Relaxed surfaces of BaSeF (C2/m)

Miller indices refer to the conventional cell with roughly a = 6.3 Å, b = 6.4 Å, c = 15.3 Å, beta = 95.3°. A slab's termination, or an adsorbate's site, needn't be the most stable one. Unless it was free, the lattice is the bulk crystal's, which may come from another functional.

A (11-1) slab (12 Ba, 12 F and 12 Se atoms), relaxed in r2SCAN with the first 14 atoms held:
36
Lattice="4.4872 0 0 -1.0837 15.5568 0 0 0 28.7064" pbc="T T F"
Ba 1.636 2.544 12.07
F 1.615 12.073 12.268
Ba -0.614 10.64 12.564
Se 1.626 8.286 13.107
Ba 3.865 5.932 13.65
F 1.637 4.499 13.946
Ba 1.615 14.028 14.145
F -0.654 12.569 14.404
Se 3.839 1.821 14.577
Se 3.793 8.793 15.291
Se 0.344 0.209 16.006
F 3.753 5.018 16.179
Ba 1.484 3.559 16.438
F 1.463 13.088 16.637
Se 1.585 7.21 7.792
F 1.59 11.068 8.206
Ba -0.667 9.567 8.369
Ba 3.852 5.268 9.416
F 1.622 4.048 9.927
Ba 1.627 13.067 9.887
Se 4.055 0.625 10.123
F -0.64 11.601 10.089
Se 1.458 7.812 10.402
Se -0.598 14.737 11.776
F 3.868 4.073 11.858
Se 1.763 9.16 16.959
Ba -0.684 11.755 17.014
Ba 3.883 6.885 18.198
F 1.61 5.526 18.338
Ba 1.601 15.091 18.522
F -0.667 13.857 18.633
Se 3.724 2.669 18.743
Se 2.543 9.677 19.208
F 3.84 5.579 20.544
Ba 1.586 4.248 20.621
Se 3.827 1.724 20.92

A (11-1) slab (12 Ba, 12 F and 12 Se atoms), relaxed in r2SCAN with the first 16 atoms held:
36
Lattice="4.4872 0 0 -1.0837 15.5568 0 0 0 30.0516" pbc="T T F"
Ba 1.615 14.028 12.268
F -0.654 12.569 12.528
Se 3.839 1.821 12.701
Se 3.793 8.793 13.415
Se 0.344 0.209 14.129
F 3.753 5.018 14.302
Ba 1.484 3.559 14.562
F 1.463 13.088 14.76
Ba -0.766 11.655 15.056
Se 1.474 9.301 15.599
Ba 3.713 6.947 16.142
F 1.485 5.514 16.438
Ba 1.463 15.043 16.637
F -0.806 13.584 16.896
Se 3.687 2.836 17.069
Se 3.641 9.808 17.783
Se 0.682 0.269 7.753
F -0.446 11.947 8.241
Ba 1.792 13.306 8.167
F 3.887 3.821 10.031
Se -0.491 14.984 9.972
Ba 1.607 2.568 10.19
F 1.788 12.073 10.441
Ba -0.414 10.624 10.634
Se 1.972 8.229 10.907
Ba 4.011 5.948 11.722
F 1.723 4.51 12.048
Se 0.161 1.375 18.682
F 3.75 5.957 18.678
Ba 1.47 4.479 18.837
F 1.485 13.747 18.887
Ba -0.742 12.701 19.435
Se 1.626 10.198 19.789
Ba 3.833 7.85 20.514
F 1.565 6.464 20.604
Se 2.749 10.63 21.842

A (11-2) slab (24 Ba, 24 F and 24 Se atoms), relaxed in r2SCAN with the first 26 atoms held:
72
Lattice="8.9745 0 0 -1.2356 17.1379 0 0 0 27.6959" pbc="T T F"
Se 3.641 11.711 11.865
Se 8.129 11.711 11.865
F 1.311 16.207 12.071
F 5.798 16.207 12.071
Ba -0.918 14.897 12.723
Ba 3.569 14.897 12.723
Se 3.687 4.788 12.952
Se 8.174 4.788 12.952
Ba 2.547 1.438 13.388
Ba 7.034 1.438 13.388
F 3.601 8.286 13.686
F 8.088 8.286 13.686
Se 1.322 12.759 13.848
Se 5.809 12.759 13.848
F 0.278 0.093 14.01
F 4.765 0.093 14.01
Ba 1.332 6.942 14.308
Ba 5.82 6.942 14.308
Se 0.192 3.592 14.744
Se 4.679 3.592 14.744
Ba 3.561 10.621 14.973
Ba 8.049 10.621 14.973
F 1.333 9.311 15.624
F 5.82 9.311 15.624
Se 3.489 13.806 15.831
Se 7.977 13.806 15.831
Se 7.695 9.776 7.894
F 1.48 14.175 8.349
F 5.99 14.223 8.382
Se 4.068 2.365 8.804
Se 8.538 2.405 8.821
Ba 3.788 12.95 8.796
Ba -0.746 12.818 8.872
Se 5.922 10.442 9.377
Ba 1.384 16.579 9.512
Ba 5.895 16.613 9.52
F 3.705 6.013 9.882
F 8.189 6.004 9.93
F -0.84 15.249 10.04
F 3.653 15.235 10.014
Ba 5.944 4.735 10.293
Ba 1.431 4.751 10.318
Se 1.903 10.876 10.292
Se 0.382 1.547 10.886
Se 4.856 1.533 10.891
Ba 8.218 8.478 10.883
Ba 3.776 8.357 10.997
F 1.487 7.22 11.597
F 6.014 7.21 11.637
F 2.392 1.16 16.099
F 6.839 1.17 16.059
Ba 0.104 0.022 16.699
Se 3.497 6.833 16.81
Se 7.998 6.847 16.805
Ba 3.4 17.039 16.813
Ba 2.448 3.629 17.378
Ba 6.91 3.644 17.403
Se 0.741 14.642 17.404
F 3.483 10.268 17.656
F 7.965 10.283 17.682
F 0.174 2.367 17.814
F 4.665 2.375 17.765
Ba 1.26 8.939 18.184
Ba 5.723 8.904 18.176
Se 5.696 15.075 18.319
Ba 3.39 12.7 18.824
Se -0.189 6.015 18.891
Se 4.316 5.975 18.875
Ba 7.83 12.567 18.9
F 1.164 11.343 19.347
F 5.628 11.294 19.314
Se 3.923 15.741 19.802

A (11-3) slab (12 Ba, 12 F and 12 Se atoms), relaxed in r2SCAN with the first 12 atoms held:
36
Lattice="4.4872 0 0 -1.3876 19.6373 0 0 0 25.45" pbc="T T F"
Se 1.322 14.097 11.361
Se 3.687 6.109 12.092
F 3.601 9.684 12.105
F 2.546 0.331 12.385
Ba 3.561 12.23 12.894
Ba 1.332 8.493 12.986
Se -0.998 15.524 13.091
Ba 2.547 2.916 13.196
Ba -1.07 18.817 13.288
F 1.333 11.079 13.797
F 0.278 1.725 14.077
Se 0.192 5.3 14.089
Se 1.367 11.343 8.131
Se 3.968 2.991 8.56
F 3.63 6.774 8.844
F 1.242 17.267 9.224
Ba 1.38 5.565 9.52
Ba 3.61 9.314 9.475
Se 2.562 12.72 9.681
Ba 2.594 0.185 9.808
Ba -0.986 16.049 9.946
F 1.4 8.206 10.341
F -1.039 18.632 10.598
Se 0.348 2.527 10.729
Se 3.534 8.985 15.464
Se 1.161 17.769 15.538
F 3.524 12.543 15.581
F 2.446 3.328 15.853
Ba -1.001 15.237 16.177
Ba 1.278 11.382 16.357
Ba 0.224 2.184 16.648
Ba 2.492 5.945 16.666
F 1.251 13.994 16.872
Se 1.096 19.505 17.211
F 0.234 4.717 17.381
Se -0.045 8.511 17.615

A (110) slab (24 Ba, 24 F and 24 Se atoms), relaxed in r2SCAN with the first 26 atoms held:
72
Lattice="8.9745 0 0 -0.9317 15.1838 0 0 0 29.2269" pbc="T T F"
Se 3.945 7.45 12.376
Se 8.433 7.45 12.376
F -0.502 11.321 12.612
F 3.986 11.321 12.612
Ba 1.767 12.793 12.783
Ba 6.255 12.793 12.783
Se 3.839 0.693 14.161
Se 8.326 0.693 14.161
F 1.637 3.439 14.327
F 6.124 3.439 14.327
Ba 3.865 4.896 14.456
Ba 8.353 4.896 14.456
Se 1.626 7.307 14.613
Se 6.113 7.307 14.613
Ba 3.873 9.718 14.771
Ba 8.361 9.718 14.771
F 1.615 11.176 14.899
F 6.102 11.176 14.899
Se -0.588 13.921 15.066
Se 3.9 13.921 15.066
Ba 1.484 1.822 16.444
Ba 5.972 1.822 16.444
F 3.753 3.293 16.615
F 8.24 3.293 16.615
Se 3.793 7.165 16.851
Se 8.281 7.165 16.851
Se 8.076 7.746 7.862
F -0.411 12.04 8.32
F 4.07 12.021 8.281
Ba 1.804 13.349 8.616
Ba 6.332 13.34 8.607
Se 0.489 0.659 8.97
Se 4.975 0.657 9.011
Se 6.262 7.724 9.431
Ba 4.125 5.174 9.993
Ba 8.566 5.341 9.995
F 1.825 4.044 10.119
F 6.357 4.029 10.212
Ba -0.4 10.023 10.172
Ba 4.127 10.193 10.201
F 1.825 11.467 10.413
F 6.365 11.482 10.449
Se 2.226 7.658 10.592
Se 4.09 14.332 10.847
Se -0.407 14.39 10.853
Ba 6.197 2.117 11.916
Ba 1.675 2.159 11.881
F 3.978 3.521 12.068
F 8.461 3.515 12.109
F 3.765 11.099 17.118
F 8.248 11.093 17.159
Ba 1.577 12.455 17.346
Ba 6.029 12.497 17.311
Se 3.659 0.224 18.374
Se 8.136 0.283 18.38
Se 1.026 6.956 18.635
F 1.427 3.148 18.814
F 5.861 3.133 18.778
Ba 8.099 4.421 19.026
F 5.869 10.585 19.015
Ba 3.652 4.592 19.055
F 1.427 10.571 19.108
Ba 3.66 9.274 19.232
Ba 8.102 9.441 19.234
Se 5.964 6.89 19.796
Se 7.251 13.957 20.215
Se 2.762 13.955 20.256
Ba 1.448 1.266 20.611
Ba 5.894 1.274 20.62
F 3.663 2.575 20.907
F 8.156 2.593 20.945
Se 4.15 6.868 21.365
